Relaxed structures: Fd-3m ScNi2(111) on P63/mmc Ru(0001)

1 cell of ScNi2(111) on 3 of Ru(0001), with [1-10] along [1-100]; the film is strained by −3.3% and −3.3% in the plane and +2.5% along its normal. The learned potential PET-MAD placed the film on the substrate, for up to three pairs of terminations. DFT then relaxed up to 6 Å on each side of the interface, with the rest of the substrate held and the rest of the film rigid, and the same atoms of each slab alone.

The interface (12 Ni, 18 Ru and 6 Sc atoms), relaxed in r2SCAN+rVV10:
36
Lattice="0 4.6751 0 -4.0487 -2.3375 0 0 0 38.4" pbc="T T F"
Ru -4.048 -0.78 7.605
Ru -2.698 1.557 7.605
Ru -1.349 3.895 7.605
Ru -2.699 -1.558 9.658
Ru -1.349 0.78 9.658
Ru 0 3.117 9.658
Ru -2.7 1.557 11.809
Ru -0.001 1.557 11.809
Ru -1.35 3.895 11.809
Ru -4.046 0.774 13.952
Ru -1.345 0.777 13.958
Ru -2.698 3.115 13.952
Ru -4.028 -0.796 16.076
Ru -2.693 1.575 16.071
Ru -1.364 3.883 16.071
Ru -4.044 0.777 18.109
Ru -1.348 0.773 18.123
Ru -2.688 3.106 18.276
Ni -0.714 -0.403 20.23
Ni -2.694 0.827 20.229
Ni -0.64 1.923 20.217
Sc -2.697 -1.556 21.417
Ni -0.002 3.113 22.23
Sc -1.345 0.785 22.722
Ni -3.37 -0.389 24.224
Ni -3.369 1.954 24.216
Ni -1.349 3.121 24.224
Sc -1.348 0.78 25.702
Ni -2.698 3.117 26.24
Sc -4.046 0.78 26.741
Ni -4.042 -1.561 28.264
Ni -2.024 -0.398 28.263
Ni -2.023 1.95 28.264
Sc -4.044 0.776 29.666
Ni -1.345 0.774 30.257
Sc -2.696 3.116 30.857

The strained slab of Fd-3m ScNi2(111) alone (12 Ni and 6 Sc atoms), relaxed in r2SCAN+rVV10:
18
Lattice="0 4.6751 0 -4.0487 -2.3375 0 0 0 24" pbc="T T F"
Ni -0.673 -0.373 6.704
Ni -2.685 0.788 6.704
Ni -0.674 1.95 6.689
Sc -2.696 -1.553 7.877
Ni -0.001 3.115 8.628
Sc -1.348 0.783 9.134
Ni -3.374 -0.387 10.634
Ni -3.373 1.95 10.622
Ni -1.348 3.119 10.634
Sc -1.35 0.78 12.107
Ni -2.7 -1.558 12.645
Sc 0 3.118 13.146
Ni -4.044 -1.56 14.668
Ni -2.026 -0.398 14.668
Ni -2.026 1.95 14.669
Sc -4.046 0.776 16.071
Ni -1.347 0.774 16.662
Sc -2.698 3.116 17.262

The interface (12 Ni, 18 Ru and 6 Sc atoms), relaxed in r2SCAN+rVV10:
36
Lattice="0 4.6751 0 -4.0487 -2.3375 0 0 0 35.84" pbc="T T F"
Ru -4.048 -0.78 6.536
Ru -2.698 1.557 6.536
Ru -1.349 3.895 6.536
Ru -2.699 -1.558 8.589
Ru -1.349 0.78 8.589
Ru 0 3.117 8.589
Ru -2.7 1.557 10.74
Ru -0.001 1.557 10.74
Ru -1.35 3.895 10.74
Ru -4.048 0.778 12.889
Ru -1.351 0.78 12.887
Ru -2.701 3.114 12.887
Ru -4.044 -0.786 15.029
Ru -2.698 1.554 14.999
Ru -1.347 3.894 14.971
Ru -1.4 0.724 17.09
Ru -2.619 3.08 17.101
Ru -0.006 3.184 17.088
Sc -0.004 1.561 19.16
Ni -1.35 -0.777 19.282
Sc -2.702 1.563 19.839
Ni -2.69 -0.777 21.416
Ni -0.688 0.374 21.418
Ni -0.693 2.738 21.418
Sc -2.704 1.559 22.861
Ni -0.003 1.563 23.419
Sc -1.352 -0.775 23.971
Ni -3.377 -1.939 25.427
Ni -3.378 0.392 25.426
Ni -1.348 1.565 25.429
Sc -1.352 -0.774 26.945
Ni -2.703 1.564 27.4
Sc -0.003 1.564 28.16
Ni -2.022 0.384 29.333
Ni -2.021 2.741 29.333
Ni -0.013 3.9 29.336

The strained slab of Fd-3m ScNi2(111) alone (12 Ni and 6 Sc atoms), relaxed in r2SCAN+rVV10:
18
Lattice="0 4.6751 0 -4.0487 -2.3375 0 0 0 24" pbc="T T F"
Sc -0.006 1.564 6.655
Ni -1.355 -0.772 7.315
Sc -2.703 1.569 7.913
Ni -2.72 -0.781 9.311
Ni -0.683 0.394 9.317
Ni -0.682 2.718 9.312
Sc -2.71 1.559 10.831
Ni -0.009 1.562 11.35
Sc -1.359 -0.776 11.864
Ni -3.385 -1.942 13.352
Ni -3.385 0.389 13.352
Ni -1.356 1.562 13.355
Sc -1.36 -0.777 14.871
Ni -2.71 1.561 15.326
Sc -0.01 1.561 16.086
Ni -2.029 0.381 17.259
Ni -2.028 2.738 17.259
Ni -0.02 3.897 17.262
